Relaxed point defects in GeS2 (P21/c)

Each is one defect in a periodic cell, named by the atoms that it adds and removes. Nearby atoms may have rearranged, and its site needn't be the most stable one. Unless it was free, the lattice is the bulk crystal's, which may come from another functional.

Cl in place of one S atom (ClGe32S63, charge +1), loosely relaxed in HSE06:
96
Lattice="6.5523 0 11.4484 6.886 0 -11.4385 0 16.1224 0" pbc="T T T"
S 7.454 4.966 -10.088
Ge 5.82 10.515 -8.871
S 8.003 10.919 -8.946
Ge 7.829 2.912 -8.824
Ge 5.546 4.939 -8.779
S 5.709 2.802 -8.201
Ge 7.989 13.005 -8.216
S 9.145 3.937 -7.363
Cl 8.218 0.619 -7.295
S 5.632 6.29 -7.061
S 5.031 9.879 -6.883
S 6.295 13.424 -6.853
S 3.983 2.676 -4.588
S 7.299 2.697 -4.568
S 10.697 2.676 -4.575
S 8.615 6.228 -4.528
S 7.949 9.801 -4.322
S 5.307 15.513 -4.306
S 4.539 12.001 -4.132
S 11.235 8.467 -3.465
Ge 2.313 8.101 -3.369
Ge 9.048 8.093 -3.395
S 4.502 8.465 -3.433
S 7.885 13.237 -3.258
Ge 2.28 2.428 -3.188
Ge 8.99 2.427 -3.176
Ge 5.624 3.086 -3.159
Ge 5.703 13.639 -3.169
Ge 7.903 11.136 -2.556
S 5.641 5.186 -2.459
Ge 7.826 5.581 -2.548
Ge 4.522 10.49 -2.523
Ge 11.248 10.48 -2.53
Ge 4.491 0.036 -2.34
Ge 11.183 0.023 -2.322
S 2.297 0.404 -2.282
S 8.996 0.406 -2.263
S 2.273 3.95 -1.584
S 8.97 3.938 -1.568
S 5.569 1.749 -1.398
S 12.27 1.739 -1.388
S 1.497 7.445 -1.397
S 8.236 7.454 -1.421
S 4.918 14.308 -1.193
S 11.612 14.29 -1.183
S 2.82 10.734 -1.12
S 9.543 10.722 -1.13
S 6.227 10.752 -1.146
S 1.788 1.706 0.985
S 3.904 5.388 1.143
S 7.215 5.439 1.145
S 10.631 5.451 1.127
S 8.573 1.83 1.188
S 5.165 8.704 1.411
S 1.105 14.33 1.424
S 7.84 14.404 1.403
S 11.989 8.618 1.468
S 11.221 12.142 1.586
S 4.438 12.246 1.584
S 11.155 15.667 2.24
Ge 2.208 16.049 2.242
Ge 8.975 16.087 2.329
S 4.379 15.77 2.381
Ge 8.906 5.692 2.53
Ge 5.58 10.583 2.539
S 7.764 10.96 2.451
Ge 5.57 4.996 2.562
Ge 2.32 5.636 2.658
Ge 7.807 2.495 3.165
Ge 7.805 13.059 3.158
Ge 4.425 13.7 3.24
Ge 11.158 13.66 3.188
S 5.622 2.906 3.28
Ge 11.124 8.037 3.434
Ge 4.394 8.069 3.393
S 2.179 7.659 3.469
S 8.933 7.692 3.476
S 8.967 4.154 4.114
S 8.197 0.631 4.31
S 5.431 6.324 4.33
S 4.795 9.924 4.525
S 2.732 13.441 4.643
S 9.452 13.438 4.586
S 6.148 13.47 4.588
S 7.129 2.704 6.885
S 8.425 6.249 6.931
S 7.781 9.809 7.139
S 5.124 15.515 7.149
S 4.392 11.994 7.303
S 7.715 13.251 8.21
Ge 5.45 3.078 8.293
Ge 5.529 13.641 8.282
Ge 7.647 5.584 8.903
Ge 7.733 11.147 8.9
S 5.469 5.17 9.019
S 6.056 10.738 10.301

Cl in place of one S atom (ClGe32S63, atomic moments summing to 0.7 μB), relaxed in HSE06:
96
Lattice="6.5523 0 11.4484 6.886 0 -11.4385 0 16.1224 0" pbc="T T T"
S 7.401 5.324 -10.203
S 7.995 10.846 -9.011
Ge 5.8 10.514 -8.936
Ge 5.711 4.99 -8.798
Ge 8.036 12.989 -8.453
Ge 7.895 2.515 -8.195
S 5.717 2.893 -8.082
S 9.07 4.117 -7.208
S 5.668 6.357 -7.065
S 6.414 13.445 -6.982
S 4.992 9.916 -6.946
Cl 8.111 0.864 -6.768
S 3.967 2.774 -4.452
S 10.658 2.754 -4.502
S 7.237 2.872 -4.41
S 8.514 6.236 -4.437
S 7.926 9.811 -4.353
S 5.273 15.593 -4.304
S 4.543 12.041 -4.218
S 4.491 8.507 -3.471
S 11.186 8.496 -3.492
Ge 2.31 8.106 -3.367
Ge 8.999 8.119 -3.367
S 7.867 13.286 -3.354
Ge 5.684 13.686 -3.232
Ge 2.241 2.463 -3.098
Ge 8.962 2.516 -3.085
Ge 5.573 3.169 -2.978
Ge 4.513 10.546 -2.594
Ge 11.224 10.531 -2.609
Ge 7.886 11.195 -2.629
Ge 7.792 5.635 -2.418
Ge 4.471 0.051 -2.305
Ge 11.163 0.056 -2.344
S 2.281 0.427 -2.22
S 8.979 0.462 -2.245
S 5.608 5.246 -2.215
S 2.189 3.943 -1.462
S 8.984 4.008 -1.459
S 12.255 1.739 -1.358
S 1.515 7.499 -1.374
S 8.24 7.537 -1.354
S 5.534 1.737 -1.293
S 2.802 10.81 -1.204
S 6.215 10.817 -1.214
S 9.531 10.803 -1.201
S 4.919 14.282 -1.23
S 11.595 14.295 -1.25
S 8.543 1.813 1.222
S 3.917 5.307 1.201
S 7.232 5.306 1.228
S 10.627 5.37 1.218
S 1.174 14.266 1.192
S 1.804 1.742 1.345
S 7.967 14.34 1.342
S 5.297 8.561 1.423
S 11.899 8.63 1.416
S 4.534 12.048 1.486
S 11.246 12.171 1.515
S 4.567 15.605 1.978
S 11.194 15.712 2.224
Ge 2.347 15.88 2.306
Ge 9.003 16.062 2.319
S 7.888 10.884 2.393
Ge 5.709 10.46 2.508
Ge 5.556 4.908 2.634
Ge 2.227 5.612 2.601
Ge 8.919 5.591 2.621
Ge 4.558 13.645 3.004
Ge 7.906 12.986 3.091
Ge 11.236 13.684 3.123
Ge 7.772 2.423 3.218
S 5.585 2.806 3.327
Ge 4.471 7.982 3.409
Ge 11.108 8.037 3.412
S 2.273 7.639 3.488
S 8.93 7.615 3.529
S 8.909 4.066 4.215
S 8.197 0.535 4.312
S 5.501 6.256 4.385
S 2.808 13.506 4.375
S 4.928 9.854 4.505
S 6.197 13.368 4.458
S 9.534 13.416 4.525
S 7.106 2.731 6.949
S 8.437 6.217 6.992
S 7.77 9.788 7.095
S 5.074 15.57 7.102
S 4.347 12.031 7.209
S 7.671 13.274 8.079
Ge 5.486 13.675 8.196
Ge 5.429 3.125 8.357
Ge 7.711 11.183 8.811
Ge 7.644 5.607 8.981
S 5.457 5.22 9.073
S 6.034 10.801 10.218

Cl in place of one S atom (ClGe32S63, charge -1), relaxed in HSE06:
96
Lattice="6.5523 0 11.4484 6.886 0 -11.4385 0 16.1224 0" pbc="T T T"
S 7.413 5.369 -10.297
Ge 5.757 4.856 -8.911
S 8.036 10.901 -8.881
Ge 5.88 10.484 -8.845
Ge 8.012 2.315 -8.376
S 5.803 2.754 -8.259
Ge 8.082 13.079 -8.305
S 9.068 4.005 -7.321
S 5.673 6.188 -7.138
Cl 8.204 0.684 -6.984
S 5.07 9.771 -6.884
S 6.376 13.41 -6.875
S 10.614 2.713 -4.597
S 3.945 2.836 -4.629
S 7.2 2.757 -4.513
S 8.551 6.278 -4.474
S 7.941 9.852 -4.266
S 5.307 15.534 -4.329
S 4.608 11.977 -4.17
Ge 2.294 8.135 -3.366
S 4.487 8.486 -3.397
S 11.204 8.499 -3.392
Ge 2.193 2.516 -3.312
Ge 9.012 8.13 -3.333
Ge 8.925 2.468 -3.176
S 7.873 13.297 -3.176
Ge 5.677 13.669 -3.174
Ge 5.528 3.147 -3.111
S 2.151 0.434 -2.567
Ge 7.779 5.614 -2.491
Ge 4.521 10.523 -2.515
Ge 11.237 10.523 -2.477
Ge 7.892 11.191 -2.502
Ge 4.335 0.046 -2.419
Ge 11.167 0.082 -2.342
S 8.972 0.44 -2.276
S 5.593 5.229 -2.35
S 2.133 3.936 -1.621
S 8.938 3.958 -1.549
S 5.35 1.76 -1.397
S 12.262 1.806 -1.438
S 1.456 7.477 -1.409
S 8.207 7.483 -1.36
S 4.715 14.319 -1.259
S 11.616 14.369 -1.176
S 2.823 10.796 -1.112
S 6.207 10.783 -1.112
S 9.533 10.774 -1.076
Ge 2.931 15.819 0.88
S 1.895 1.819 1.115
S 10.668 5.302 1.11
S 3.929 5.377 1.129
S 7.252 5.361 1.127
S 8.556 1.741 1.178
S 1.184 14.268 1.324
S 12.037 8.618 1.438
S 5.165 8.71 1.42
S 7.908 14.3 1.436
S 11.215 12.091 1.644
S 4.519 12.267 1.636
S 11.182 15.653 2.272
Ge 8.995 16.02 2.346
Ge 5.581 4.969 2.54
Ge 2.223 5.539 2.543
Ge 8.966 5.589 2.5
S 7.798 10.89 2.527
Ge 5.594 10.569 2.582
S 4.437 15.817 2.671
Ge 7.762 2.43 3.14
S 5.583 2.859 3.213
Ge 7.84 12.995 3.222
Ge 11.22 13.64 3.217
Ge 4.459 13.748 3.31
S 9.004 7.606 3.413
Ge 11.203 7.945 3.384
Ge 4.396 8.011 3.389
S 2.229 7.548 3.503
S 8.912 4.08 4.106
S 8.166 0.58 4.304
S 5.552 6.319 4.29
S 4.795 9.863 4.543
S 9.505 13.419 4.616
S 2.768 13.3 4.67
S 6.187 13.353 4.658
S 7.031 2.841 6.781
S 8.396 6.301 6.916
S 5.099 15.539 7.134
S 7.782 9.863 7.153
S 4.377 12.019 7.345
Ge 5.379 3.149 8.243
S 7.702 13.29 8.212
Ge 5.515 13.686 8.294
S 5.394 5.25 8.948
Ge 7.586 5.625 8.88
Ge 7.725 11.194 8.921
S 6.058 10.79 10.333

As in place of one Ge atom (AsGe31S64, charge -1), relaxed in r2SCAN+rVV10:
96
Lattice="6.5523 0 11.4484 6.886 0 -11.4385 0 16.1224 0" pbc="T T T"
S 7.324 5.306 -10.312
Ge 5.648 4.955 -8.882
Ge 5.769 10.516 -8.853
S 7.969 10.884 -8.893
Ge 7.849 2.428 -8.284
S 5.656 2.849 -8.166
Ge 7.995 12.993 -8.196
S 9.049 4.068 -7.351
S 8.235 0.562 -7.124
S 5.599 6.283 -7.103
S 4.938 9.869 -6.869
S 6.289 13.361 -6.801
S 8.747 9.803 -4.887
S 3.941 2.635 -4.662
S 7.301 2.641 -4.675
S 8.862 6.082 -4.721
S 10.698 2.641 -4.612
S 5.322 15.462 -4.316
S 4.409 11.954 -3.868
Ge 9.322 8.037 -3.738
S 7.893 13.044 -3.456
Ge 5.62 3.115 -3.292
S 11.493 8.338 -3.302
Ge 2.28 2.391 -3.195
Ge 8.966 2.425 -3.225
Ge 2.41 8.147 -3.15
Ge 5.758 13.584 -3.144
S 4.576 8.54 -2.926
As 7.654 10.807 -2.926
S 5.657 5.266 -2.755
Ge 7.865 5.639 -2.772
Ge 11.163 10.429 -2.582
Ge 4.566 0.038 -2.336
Ge 11.153 0.004 -2.311
S 8.958 0.41 -2.267
S 2.349 0.382 -2.243
Ge 4.498 10.628 -2.051
S 8.205 7.598 -1.793
S 2.25 3.893 -1.563
S 8.896 3.98 -1.644
S 5.6 1.844 -1.473
S 12.254 1.731 -1.378
S 9.324 10.677 -1.355
S 1.42 7.428 -1.265
S 11.546 14.263 -1.169
S 12.776 10.848 -1.093
S 5.109 14.378 -1.135
S 2.635 10.814 -0.827
S 6.162 11.109 -0.764
S 3.87 5.375 1.071
S 7.174 5.382 1.082
S 10.577 5.367 1.105
S 1.742 1.752 1.167
S 8.558 1.833 1.207
S 11.915 8.649 1.441
S 5.176 8.688 1.355
S 1.151 14.29 1.434
S 7.888 14.364 1.434
S 11.172 12.166 1.61
S 4.502 12.285 1.633
S 11.175 15.706 2.326
Ge 2.208 16.041 2.348
S 4.412 15.735 2.376
Ge 8.976 16.088 2.357
Ge 5.509 4.98 2.516
Ge 2.163 5.604 2.486
Ge 8.858 5.646 2.493
Ge 5.625 10.551 2.5
S 7.829 10.928 2.519
Ge 7.727 2.482 3.185
S 5.529 2.869 3.225
Ge 7.821 13.033 3.22
Ge 11.164 13.669 3.239
Ge 4.37 8.041 3.342
Ge 4.435 13.704 3.315
S 2.168 7.632 3.402
S 8.868 7.666 3.429
Ge 11.07 8.02 3.416
S 8.825 4.175 4.153
S 8.137 0.613 4.334
S 5.459 6.312 4.293
S 4.819 9.89 4.491
S 2.715 13.445 4.707
S 9.466 13.437 4.66
S 6.173 13.458 4.664
S 7.124 2.64 6.865
S 8.599 6.315 7.055
S 5.107 15.497 7.155
S 7.875 9.828 7.294
S 4.418 11.964 7.251
Ge 5.448 3.049 8.275
S 7.712 13.27 8.281
Ge 5.508 13.601 8.294
S 5.473 5.165 8.951
Ge 7.669 5.591 8.956
Ge 7.681 11.179 9.05

As in place of one Ge atom (AsGe31S64, atomic moments summing to 0.7 μB), loosely relaxed in r2SCAN+rVV10:
96
Lattice="6.5523 0 11.4484 6.886 0 -11.4385 0 16.1224 0" pbc="T T T"
S 7.328 5.324 -10.276
S 7.954 10.927 -9.086
Ge 5.758 10.523 -8.971
Ge 5.653 4.946 -8.847
Ge 7.977 13.02 -8.333
Ge 7.873 2.476 -8.192
S 5.671 2.848 -8.11
S 8.981 4.165 -7.218
S 8.304 0.578 -7.093
S 5.615 6.317 -7.096
S 4.971 9.899 -6.967
S 6.294 13.379 -6.911
S 3.971 2.716 -4.568
S 7.285 2.736 -4.568
S 10.693 2.73 -4.595
S 7.865 9.751 -4.375
S 8.716 6.331 -4.307
S 5.257 15.55 -4.35
S 4.576 11.98 -4.195
Ge 2.342 8.115 -3.377
S 4.546 8.463 -3.441
S 7.91 13.282 -3.361
Ge 8.99 2.421 -3.193
Ge 2.263 2.462 -3.161
Ge 5.706 13.663 -3.243
Ge 5.617 3.098 -3.129
As 9.109 8.203 -3.126
Ge 7.912 11.173 -2.673
Ge 11.351 10.518 -2.644
Ge 4.574 10.502 -2.539
Ge 11.231 0.054 -2.353
S 5.639 5.192 -2.393
Ge 7.84 5.57 -2.377
Ge 4.464 0.036 -2.34
S 9.021 0.37 -2.32
S 2.268 0.431 -2.237
S 8.982 3.859 -1.509
S 2.231 3.959 -1.529
S 5.589 1.726 -1.381
S 12.276 1.783 -1.376
S 1.506 7.508 -1.386
S 9.582 10.67 -1.272
S 6.283 10.83 -1.172
S 4.913 14.275 -1.239
S 11.693 14.305 -1.238
S 8.172 7.335 -1.092
S 2.863 10.773 -1.139
S 8.476 1.838 1.235
S 1.796 1.871 1.246
S 3.853 5.328 1.174
S 7.143 5.284 1.194
S 10.571 5.34 1.152
S 5.175 8.626 1.388
S 11.896 8.627 1.372
S 1.129 14.403 1.366
S 7.844 14.379 1.365
S 4.455 12.191 1.522
S 11.149 12.178 1.512
S 11.138 15.714 2.242
S 4.429 15.721 2.257
Ge 2.23 16.103 2.341
Ge 8.937 16.083 2.337
S 7.792 10.91 2.383
Ge 5.595 10.522 2.49
Ge 5.476 4.938 2.64
Ge 2.136 5.629 2.557
Ge 8.861 5.605 2.555
Ge 7.813 13.009 3.114
Ge 11.148 13.675 3.147
Ge 7.7 2.455 3.245
Ge 4.436 13.682 3.161
S 5.502 2.842 3.384
S 2.149 7.671 3.449
S 8.874 7.652 3.441
Ge 4.352 8.027 3.389
Ge 11.078 8.019 3.372
S 8.857 4.12 4.2
S 8.141 0.562 4.347
S 5.443 6.327 4.374
S 4.798 9.911 4.492
S 6.141 13.39 4.543
S 2.723 13.411 4.56
S 9.45 13.406 4.562
S 7.123 2.753 6.889
S 8.452 6.243 6.949
S 7.824 9.834 7.097
S 5.202 15.593 7.096
S 4.455 12.061 7.211
S 4.491 8.519 7.817
S 7.811 13.297 8.108
Ge 5.616 13.699 8.202
Ge 5.434 3.136 8.299
Ge 7.642 5.621 8.943
Ge 7.801 11.201 8.851
S 5.443 5.239 9.02
S 6.096 10.86 10.253

As in place of one Ge atom (AsGe63S128, charge +1), relaxed in r2SCAN+rVV10:
192
Lattice="-13.2715 0 -11.4533 13.6051 0 -11.4336 0.1668 -16.1224 -11.4434" pbc="T T T"
Ge 1.504 -13.657 -31.117
S -0.692 -13.262 -31.026
S 1.93 -15.533 -29.986
S -2.423 -13.411 -27.497
S 4.293 -13.404 -27.486
S 0.908 -13.277 -27.46
S 2.255 -9.855 -27.376
S -1.887 -7.653 -26.348
As 2.665 -8.034 -26.236
Ge -4.141 -13.677 -26.091
Ge 2.597 -13.688 -26.082
Ge -0.808 -13.022 -26.041
Ge 5.938 -13.025 -26.034
Ge 1.398 -10.589 -25.382
Ge -5.315 -10.524 -25.424
Ge 1.502 -4.941 -25.382
S -0.789 -10.893 -25.318
S 5.964 -10.925 -25.302
Ge -8.661 -16.087 -25.232
Ge -1.92 -16.083 -25.226
Ge 4.793 -16.086 -25.224
S -4.117 -15.705 -25.167
S 2.581 -15.71 -25.175
S 9.318 -15.721 -25.154
S -4.139 -12.172 -24.464
S 2.606 -12.178 -24.429
S -7.563 -14.377 -24.288
S -0.822 -14.358 -24.278
S 5.862 -14.362 -24.261
S -4.9 -8.64 -24.297
S 1.849 -8.647 -24.278
S -0.168 -5.393 -24.006
S 3.148 -5.438 -23.979
S -5.918 -10.785 -21.756
S -2.514 -10.75 -21.775
S 0.813 -10.779 -21.759
S 4.211 -10.758 -21.758
S -9.231 -10.749 -21.775
S -11.295 -14.283 -21.676
S -4.577 -14.292 -21.691
S 2.147 -14.295 -21.683
S 8.859 -14.298 -21.678
S 7.523 -10.785 -21.739
S -1.183 -7.477 -21.48
S 5.537 -7.478 -21.479
S 1.495 -1.748 -21.484
S -1.912 -3.939 -21.319
S 4.807 -3.936 -21.319
S -1.935 -0.408 -20.614
Ge 2.587 -0.03 -20.536
Ge -10.938 -10.494 -20.373
Ge -4.221 -10.499 -20.364
Ge 2.506 -10.498 -20.35
S -5.282 -5.209 -20.448
S 1.431 -5.203 -20.447
Ge -7.595 -11.168 -20.333
Ge -0.879 -11.157 -20.334
Ge 5.85 -11.165 -20.311
Ge 12.563 -11.165 -20.312
Ge 9.222 -10.497 -20.349
Ge -0.766 -5.597 -20.347
Ge 5.954 -5.595 -20.348
Ge -5.378 -13.659 -19.697
Ge 1.343 -13.658 -19.69
Ge 8.059 -13.661 -19.684
Ge -5.262 -3.106 -19.723
Ge 1.454 -3.099 -19.718
Ge -1.921 -2.436 -19.689
Ge 4.797 -2.436 -19.684
S -7.577 -13.269 -19.607
S -0.855 -13.263 -19.624
S 5.861 -13.268 -19.596
Ge -8.717 -8.1 -19.515
Ge -2.007 -8.102 -19.487
Ge 4.713 -8.099 -19.486
S -4.207 -8.47 -19.438
S 2.51 -8.465 -19.442
S 9.232 -8.465 -19.428
S -10.947 -11.985 -18.73
S -4.232 -11.995 -18.73
S 2.482 -11.994 -18.719
S 9.203 -11.996 -18.718
S -4.963 -15.539 -18.566
S 1.757 -15.537 -18.56
S 8.479 -15.539 -18.55
S -7.631 -9.818 -18.564
S -0.911 -9.825 -18.557
S 5.798 -9.82 -18.542
S 12.516 -9.819 -18.541
S -8.282 -6.236 -18.376
S -1.564 -6.237 -18.354
S 5.154 -6.232 -18.356
S -6.943 -2.73 -18.301
S -3.626 -2.697 -18.281
S -0.225 -2.731 -18.296
S 3.092 -2.695 -18.277
S 6.496 -2.732 -18.296
S -5.997 -13.393 -16.025
S -2.593 -13.44 -16.047
S 0.712 -13.4 -16.031
S 4.117 -13.444 -16.046
S 7.432 -13.396 -16.026
S -4.659 -9.894 -15.959
S 2.051 -9.888 -15.964
S 8.743 -9.889 -15.973
S -5.37 -6.335 -15.762
S 1.403 -6.3 -15.772
S 8.112 -6.29 -15.78
S -8.001 -0.588 -15.784
S -1.253 -0.571 -15.771
S 5.446 -0.579 -15.771
S -12.018 -6.352 -15.74
S -8.738 -4.13 -15.606
S -2.003 -4.117 -15.601
S 4.719 -4.128 -15.604
S 11.472 -4.148 -15.607
S -8.78 -7.653 -14.88
S 4.691 -7.653 -14.886
S -2.031 -7.642 -14.896
Ge -4.225 -8.03 -14.823
Ge 2.489 -8.023 -14.827
Ge 9.176 -8.023 -14.841
S -5.381 -2.862 -14.745
S 1.35 -2.853 -14.729
S 8.058 -2.85 -14.72
Ge -4.295 -13.689 -14.638
Ge 2.407 -13.686 -14.64
Ge -0.96 -13.019 -14.602
Ge 5.75 -13.025 -14.602
Ge -7.57 -2.45 -14.646
Ge -0.844 -2.457 -14.64
Ge 5.858 -2.462 -14.641
Ge -5.441 -10.533 -13.959
Ge 1.256 -10.526 -13.969
Ge -2.009 -5.614 -13.967
Ge 4.699 -5.623 -13.966
Ge 11.396 -5.632 -13.964
Ge -5.354 -4.961 -14.014
Ge 1.364 -4.956 -14.002
Ge 8.065 -4.952 -14.004
S -0.942 -10.918 -13.878
S 5.764 -10.926 -13.871
Ge -8.729 -5.563 -13.942
Ge -2.086 -16.082 -13.768
S 2.413 -15.72 -13.718
S -4.303 -12.197 -12.997
S 2.4 -12.193 -13.004
S -1.001 -14.362 -12.827
S -5.039 -8.65 -12.827
S 1.667 -8.646 -12.836
S -8.38 -1.836 -12.655
S -7.03 -5.365 -12.569
S -3.727 -5.357 -12.564
S 2.997 -5.364 -12.556
S 9.706 -5.365 -12.558
S -0.315 -5.327 -12.576
S 6.397 -5.327 -12.575
S -1.644 -1.818 -12.644
S 5.057 -1.825 -12.645
S 11.792 -1.836 -12.628
S -2.676 -10.752 -10.322
S 0.634 -10.786 -10.303
S -5.385 -1.759 -10.058
S 1.338 -1.759 -10.052
S -1.347 -7.477 -10.046
S 5.372 -7.475 -10.05
S 8.047 -1.763 -10.041
S -2.071 -3.933 -9.885
S 4.644 -3.933 -9.877
S -8.82 -0.407 -9.171
S -2.1 -0.405 -9.168
S 4.623 -0.404 -9.161
Ge -4.302 -0.035 -9.113
Ge 2.422 -0.038 -9.104
Ge 9.135 -0.04 -9.099
S -5.454 -5.206 -9.015
S 1.272 -5.207 -8.998
Ge -0.926 -5.595 -8.92
Ge 5.793 -5.595 -8.918
Ge -5.432 -3.103 -8.288
Ge 1.29 -3.102 -8.283
Ge -2.089 -2.436 -8.25
Ge 4.636 -2.436 -8.244
Ge -2.173 -8.095 -8.056
S 2.35 -8.465 -7.99
S -1.724 -6.23 -6.921
S -0.387 -2.72 -6.86
S -3.795 -2.697 -6.843
S 2.926 -2.689 -6.838
S -1.422 -0.587 -4.318
S 1.18 -2.89 -3.298
Ge -1.034 -2.465 -3.191

As in place of one Ge atom (AsGe31S64, charge +1), relaxed in HSE06:
96
Lattice="6.5523 0 11.4484 6.886 0 -11.4385 0 16.1224 0" pbc="T T T"
S 7.375 5.356 -10.275
S 7.979 10.935 -8.999
Ge 5.705 4.963 -8.861
Ge 5.795 10.539 -8.899
Ge 7.998 13.035 -8.292
Ge 7.909 2.477 -8.239
S 5.724 2.871 -8.14
S 9.066 4.135 -7.283
S 8.322 0.607 -7.111
S 5.641 6.312 -7.109
S 5.01 9.883 -6.919
S 6.32 13.415 -6.882
S 3.985 2.685 -4.593
S 10.703 2.702 -4.579
S 7.319 2.849 -4.559
S 8.646 6.28 -4.48
S 7.945 9.744 -4.277
S 5.334 15.526 -4.317
S 4.584 11.986 -4.173
S 4.467 8.489 -3.488
Ge 2.284 8.084 -3.382
S 11.188 8.463 -3.422
As 9.039 8.092 -3.34
S 7.903 13.213 -3.291
Ge 2.284 2.418 -3.185
Ge 9.001 2.433 -3.189
Ge 5.603 3.096 -3.156
Ge 5.707 13.647 -3.195
Ge 4.494 10.497 -2.552
Ge 7.806 5.52 -2.508
Ge 11.229 10.542 -2.488
Ge 7.872 11.162 -2.507
S 5.63 5.212 -2.442
Ge 4.503 0.035 -2.345
Ge 11.169 0.028 -2.342
S 2.315 0.395 -2.276
S 8.974 0.406 -2.309
S 2.283 3.921 -1.569
S 9.011 3.941 -1.552
S 12.243 1.734 -1.387
S 5.592 1.75 -1.41
S 1.514 7.439 -1.396
S 8.241 7.454 -1.403
S 2.8 10.764 -1.152
S 4.943 14.297 -1.213
S 11.597 14.286 -1.213
S 6.195 10.715 -1.146
S 9.505 10.669 -1.102
S 3.888 5.401 1.124
S 7.224 5.385 1.136
S 1.812 1.833 1.221
S 8.545 1.817 1.197
S 10.621 5.37 1.154
S 5.203 8.677 1.404
S 11.94 8.66 1.426
S 1.163 14.389 1.402
S 7.878 14.373 1.407
S 4.476 12.192 1.572
S 11.188 12.177 1.581
S 4.439 15.723 2.277
S 11.158 15.71 2.273
Ge 8.97 16.084 2.34
Ge 2.25 16.096 2.35
Ge 5.535 4.981 2.538
Ge 2.191 5.635 2.537
Ge 8.912 5.636 2.543
Ge 5.619 10.545 2.543
S 7.804 10.931 2.462
Ge 7.737 2.476 3.164
S 5.551 2.876 3.219
Ge 7.828 13.033 3.164
Ge 4.456 13.701 3.185
Ge 11.169 13.691 3.189
Ge 4.396 8.026 3.374
Ge 11.117 8.027 3.397
S 2.207 7.655 3.456
S 8.927 7.66 3.451
S 8.86 4.131 4.151
S 8.141 0.61 4.304
S 5.497 6.318 4.3
S 4.824 9.879 4.516
S 2.748 13.443 4.58
S 6.148 13.416 4.572
S 9.467 13.444 4.591
S 7.128 2.68 6.893
S 8.424 6.223 6.938
S 7.696 9.769 7.138
S 5.106 15.518 7.122
S 4.359 11.979 7.3
S 7.694 13.238 8.161
Ge 5.456 3.079 8.3
Ge 5.516 13.654 8.251
Ge 7.67 5.561 8.927
Ge 7.706 11.144 8.871
S 5.485 5.166 9.039
S 6.048 10.736 10.31

As in place of one Ge atom (AsGe31S64, atomic moments summing to 0.7 μB), relaxed in HSE06:
96
Lattice="6.5523 0 11.4484 6.886 0 -11.4385 0 16.1224 0" pbc="T T T"
S 7.343 5.34 -10.259
S 7.934 10.94 -9.067
Ge 5.75 10.533 -8.957
Ge 5.668 4.954 -8.849
Ge 7.964 13.03 -8.334
Ge 7.882 2.482 -8.206
S 5.693 2.861 -8.127
S 8.984 4.157 -7.223
S 8.304 0.597 -7.101
S 5.618 6.33 -7.117
S 4.973 9.895 -6.97
S 6.283 13.394 -6.925
S 3.977 2.704 -4.554
S 7.299 2.716 -4.552
S 10.703 2.723 -4.575
S 7.882 9.743 -4.352
S 8.704 6.335 -4.302
S 5.264 15.529 -4.343
S 4.571 11.988 -4.188
S 11.332 8.529 -3.61
Ge 2.336 8.11 -3.367
S 4.527 8.468 -3.436
S 7.894 13.281 -3.341
Ge 9.002 2.419 -3.181
Ge 2.273 2.463 -3.153
Ge 5.7 13.655 -3.228
Ge 5.629 3.085 -3.133
As 9.093 8.191 -3.121
Ge 11.341 10.524 -2.654
Ge 7.899 11.174 -2.674
Ge 4.56 10.502 -2.553
Ge 4.477 0.03 -2.352
Ge 11.238 0.049 -2.362
S 5.653 5.176 -2.418
Ge 7.841 5.561 -2.387
S 9.042 0.377 -2.319
S 2.296 0.438 -2.245
S 8.981 3.863 -1.515
S 2.235 3.964 -1.537
S 5.588 1.715 -1.398
S 12.276 1.769 -1.388
S 1.505 7.491 -1.394
S 9.574 10.666 -1.298
S 2.855 10.766 -1.156
S 6.27 10.809 -1.194
S 4.922 14.284 -1.239
S 11.691 14.311 -1.241
S 8.165 7.317 -1.106
S 8.469 1.833 1.24
S 1.792 1.862 1.247
S 3.863 5.339 1.193
S 7.161 5.3 1.211
S 10.581 5.35 1.168
S 5.179 8.647 1.395
S 11.899 8.648 1.38
S 1.129 14.414 1.379
S 7.846 14.389 1.382
S 4.451 12.186 1.526
S 11.146 12.174 1.516
S 11.113 15.703 2.248
S 4.403 15.712 2.26
Ge 2.22 16.106 2.35
Ge 8.927 16.088 2.348
S 7.774 10.923 2.4
Ge 5.588 10.533 2.503
Ge 5.492 4.944 2.638
Ge 2.148 5.628 2.57
Ge 8.877 5.607 2.566
Ge 7.797 13.018 3.115
Ge 11.139 13.672 3.138
Ge 7.709 2.465 3.235
Ge 4.425 13.68 3.15
S 5.523 2.854 3.37
S 8.9 7.646 3.44
S 2.176 7.662 3.448
Ge 4.364 8.036 3.379
Ge 11.089 8.026 3.362
S 8.861 4.118 4.194
S 8.137 0.581 4.339
S 5.442 6.338 4.353
S 4.804 9.907 4.49
S 2.715 13.418 4.541
S 6.127 13.406 4.529
S 9.441 13.414 4.543
S 7.134 2.74 6.904
S 8.448 6.251 6.952
S 7.824 9.819 7.114
S 5.197 15.572 7.103
S 4.446 12.068 7.215
S 7.786 13.279 8.125
Ge 5.604 13.689 8.215
Ge 5.449 3.124 8.303
Ge 7.651 5.613 8.931
Ge 7.787 11.188 8.851
S 5.465 5.222 9.009
S 6.085 10.842 10.238
